Relaxed structures: Fm-3m PbF2(111) on P-3m1 Pd3P2S8(0001)

3 cells of PbF2(111) on 1 of Pd3P2S8(0001), with [11-2] along [11-20]; the film is strained by −4.9% and −4.9% in the plane and +6.0% along its normal. The learned potential PET-MAD placed the film on the substrate, for up to three pairs of terminations. DFT then relaxed up to 6 Å on each side of the interface, with the rest of the substrate held and the rest of the film rigid, and the same atoms of each slab alone.

The interface (36 F, 6 P, 18 Pb, 9 Pd and 24 S atoms), relaxed in r2SCAN+rVV10:
93
Lattice="6.8632 0 0 -3.4316 5.9437 0 0 0 60.48" pbc="T T F"
S 3.428 1.979 7.647
P 3.432 1.985 9.544
S 1.843 1.07 10.612
S 5.018 1.069 10.615
S 3.434 3.817 10.612
Pd 3.429 0 11.968
Pd -1.714 2.975 11.97
Pd 1.711 2.977 11.966
S 0.001 2.13 13.319
S -1.588 4.881 13.324
S 1.585 4.881 13.319
P 0 3.963 14.382
S 3.432 1.981 14.906
S 0 3.963 16.288
P 3.432 1.981 16.812
S 1.845 1.066 17.866
S 5.018 1.066 17.866
S 3.432 3.813 17.866
Pd 3.432 0 19.227
Pd -1.716 2.972 19.227
Pd 1.716 2.972 19.227
S 0 2.131 20.589
S -1.586 4.878 20.589
S 1.586 4.878 20.589
P 0 3.963 21.643
S 3.432 1.981 22.167
S 0 3.963 23.549
P 3.432 1.981 24.073
S 1.843 1.063 25.129
S 5.021 1.063 25.129
S 3.431 3.816 25.129
Pd -1.713 2.973 26.486
Pd 1.713 2.972 26.485
Pd 0 5.939 26.486
S 0 2.131 27.845
S -1.584 4.876 27.847
S 1.585 4.875 27.846
P 0 3.96 28.92
S 0.001 3.957 30.811
F 2.275 0.003 33.038
F 5.706 1.926 33.036
F 2.324 3.936 33.037
Pb 1.145 1.956 33.92
Pb 4.579 3.937 33.919
Pb 1.148 5.917 33.92
F 3.435 1.955 34.927
F 0.003 3.938 34.937
F 3.435 5.918 34.929
F 1.148 1.952 36.469
F 4.576 3.937 36.47
F 1.149 5.919 36.47
Pb 3.435 1.955 37.485
Pb 0.004 3.937 37.484
Pb 3.435 5.918 37.486
F 5.722 1.956 38.462
F 2.291 3.937 38.462
F -1.141 5.918 38.462
F 3.435 1.956 40.122
F 0.004 3.937 40.122
F 3.435 5.918 40.122
Pb 5.724 1.955 41.097
Pb 2.292 3.936 41.097
Pb -1.139 5.918 41.097
F 1.147 1.956 42.068
F 4.579 3.937 42.068
F 1.147 5.918 42.068
F 5.723 1.956 43.728
F 2.291 3.937 43.728
F -1.14 5.918 43.728
Pb 1.149 1.955 44.703
Pb 4.58 3.936 44.703
Pb 1.149 5.918 44.703
F 3.435 1.956 45.674
F 0.003 3.937 45.674
F 3.435 5.918 45.674
F 1.147 1.956 47.334
F 4.579 3.937 47.334
F 1.147 5.918 47.334
Pb 3.432 1.954 48.328
Pb 0 3.935 48.328
Pb 3.432 5.916 48.328
F 5.717 1.952 49.33
F 2.285 3.933 49.33
F -1.146 5.914 49.33
F 3.425 1.952 50.904
F -0.007 3.933 50.904
F 3.425 5.914 50.904
Pb 5.715 1.953 51.929
Pb 2.283 3.934 51.929
Pb -1.148 5.916 51.929
F 1.145 1.958 52.826
F 4.577 3.939 52.826
F 1.145 5.921 52.826

The strained slab of Fm-3m PbF2(111) alone (36 F and 18 Pb atoms), relaxed in r2SCAN+rVV10:
54
Lattice="6.8632 0 0 -3.4316 5.9437 0 0 0 33.6" pbc="T T F"
F 5.721 1.956 6.908
F 2.291 3.938 6.909
F -1.142 5.918 6.91
Pb 1.147 1.955 7.805
Pb 4.578 3.936 7.806
Pb 1.145 5.918 7.807
F 3.433 1.956 8.821
F 0.003 3.937 8.819
F 3.435 5.918 8.819
F 1.148 1.955 10.363
F 4.579 3.937 10.365
F 1.146 5.917 10.366
Pb 3.435 1.955 11.382
Pb 0.004 3.936 11.381
Pb 3.434 5.918 11.381
F 5.723 1.955 12.361
F 2.292 3.936 12.361
F -1.14 5.918 12.361
F 3.436 1.955 14.021
F 0.004 3.937 14.021
F 3.436 5.918 14.021
Pb 5.725 1.955 14.996
Pb 2.293 3.936 14.996
Pb -1.138 5.917 14.996
F 1.148 1.955 15.967
F 4.579 3.936 15.967
F 1.148 5.918 15.967
F 5.724 1.955 17.627
F 2.292 3.937 17.627
F -1.14 5.918 17.627
Pb 1.15 1.955 18.602
Pb 4.581 3.936 18.602
Pb 1.15 5.917 18.602
F 3.436 1.955 19.573
F 0.004 3.936 19.573
F 3.436 5.918 19.573
F 1.148 1.955 21.233
F 4.58 3.937 21.233
F 1.148 5.918 21.233
Pb 3.432 1.954 22.228
Pb 0.001 3.935 22.228
Pb 3.432 5.916 22.228
F 5.718 1.951 23.23
F 2.286 3.932 23.23
F -1.145 5.914 23.23
F 3.426 1.952 24.803
F -0.006 3.933 24.803
F 3.426 5.914 24.803
Pb 5.716 1.953 25.829
Pb 2.284 3.934 25.829
Pb -1.147 5.915 25.829
F 1.146 1.958 26.725
F 4.578 3.939 26.725
F 1.146 5.92 26.725
